Relaxed structures: Cmcm Sr3Sn2O7(100) on F-43m GaAs(100)

1 cell of Sr3Sn2O7(100) on 2 of GaAs(100), with [010] along [001]; the film is strained by −1.0% and −2.4% in the plane and +1.6% along its normal. The learned potential PET-MAD placed the film on the substrate, for up to three pairs of terminations. DFT then relaxed up to 6 Å on each side of the interface, with the rest of the substrate held and the rest of the film rigid, and the same atoms of each slab alone.

The strained slab of Cmcm Sr3Sn2O7(100) alone (28 O, 8 Sn and 12 Sr atoms), relaxed in r2SCAN+rVV10:
48
Lattice="3.9949 3.9949 0 -3.9949 3.9949 0 0 0 32" pbc="T T F"
O 0.164 3.569 6.715
O -0.173 7.216 6.714
Sr 1.771 5.504 6.864
Sr -2.111 5.614 6.867
O -0.468 1.453 8.566
O -2.055 3.865 8.579
Sn -0.069 3.447 8.748
Sn -0.055 7.458 8.749
O 1.939 3.065 8.985
O 0.327 5.449 8.991
O -0.305 3.228 10.796
Sr -1.972 5.383 10.816
Sr 2.004 5.364 10.817
O 0.156 7.702 10.796
O 1.968 3.427 12.545
O -0.03 5.422 12.537
Sn -0.032 3.421 12.842
Sn -0.028 7.423 12.842
O -0.028 1.427 13.103
O -2.028 3.423 13.091
Sr -2.004 5.441 14.716
Sr 1.943 5.4 14.716
O 0.165 3.628 14.897
O -0.224 7.213 14.897
O -2.227 5.22 17.127
O 2.164 5.626 17.127
Sr -0.054 3.402 17.309
Sr -0.005 7.438 17.309
O 1.972 3.425 18.923
O -0.03 5.419 18.931
Sn -2.025 5.426 19.182
Sn 1.964 5.418 19.182
O -0.03 1.431 19.479
O -2.03 3.425 19.486
Sr -0.056 3.4 21.212
O 1.709 5.152 21.22
O -1.773 5.692 21.22
Sr -0.01 7.445 21.211
O -0.032 1.423 22.948
O -2.024 3.424 22.935
Sn -2.026 5.426 23.262
Sn 1.962 5.418 23.262
O 1.958 3.425 23.531
O -0.032 5.428 23.513
Sr -0.087 3.383 25.101
Sr 0.017 7.467 25.1
O -2.235 5.199 25.286
O 2.17 5.642 25.286

The interface (16 As, 16 Ga, 28 O, 8 Sn and 12 Sr atoms), relaxed in r2SCAN+rVV10:
80
Lattice="3.9949 3.9949 0 -3.9949 3.9949 0 0 0 57.6" pbc="T T F"
As 0.002 5.972 7.239
Ga -1.498 5.989 9.024
Ga 1.494 5.989 9.031
As -1.999 3.994 10.351
As 1.998 3.991 10.352
Ga 0 0.022 11.784
Ga -0.001 3.974 11.783
As 0 1.998 13.199
As 0 5.992 13.199
Ga -1.998 1.998 14.611
Ga 1.998 1.998 14.611
As -1.998 3.995 16.023
As 1.997 3.995 16.023
Ga 0 0 17.436
Ga 0 3.995 17.436
As 0 1.998 18.848
As 0 5.992 18.848
Ga -1.998 1.998 20.261
Ga 1.998 1.998 20.261
As -1.998 3.995 21.673
As 1.997 3.995 21.673
Ga 0 0 23.085
Ga 0 3.995 23.085
As -0.005 1.996 24.507
As 0.007 5.99 24.49
Ga -1.991 5.97 25.903
Ga 1.994 5.987 25.927
As -1.929 3.991 27.364
As 1.894 3.962 27.361
Ga -0.029 0.27 28.531
Ga -0.002 4.457 28.968
As 0.546 2.118 30.032
O -0.357 2.093 31.709
Sr -1.83 4.115 31.803
Sr 2.201 4.123 31.798
O 0.216 6.621 31.825
O 0.389 4.251 33.512
O -1.978 5.906 33.532
Sn 0.058 2.277 33.848
Sn 0.055 6.274 33.776
O -0.299 0.301 34.104
O -1.926 2.605 34.081
Sr -2.038 4.34 35.848
O -0.173 6.006 35.823
O 0.327 2.537 35.863
Sr 1.985 4.384 35.86
O 0.022 0.32 37.584
O -1.975 2.32 37.592
Sn 0.024 2.321 37.889
Sn 0.02 6.308 37.889
O 2.02 2.315 38.137
O 0.024 4.314 38.15
Sr -1.999 4.292 39.763
Sr 2.043 4.333 39.763
O -0.172 2.111 39.943
O 0.217 6.516 39.944
O 1.82 4.112 42.174
O -1.779 4.519 42.173
Sr 0.048 2.335 42.356
Sr -0.001 6.289 42.356
O 0.022 0.317 43.977
O -1.97 2.318 43.969
Sn -1.978 4.311 44.229
Sn 2.022 4.319 44.229
O 2.017 2.317 44.532
O 0.022 4.318 44.526
Sr 0.042 2.343 46.258
O -2.233 4.044 46.267
O 2.275 4.584 46.267
Sr -0.003 6.288 46.259
O 2.023 2.317 47.982
O 0.021 4.31 47.995
Sn -1.981 4.311 48.309
Sn 2.022 4.319 48.309
O 0.02 0.326 48.56
O -1.984 2.317 48.578
Sr 0.069 2.364 50.147
Sr -0.035 6.27 50.148
O 1.812 4.091 50.332
O -1.773 4.534 50.333
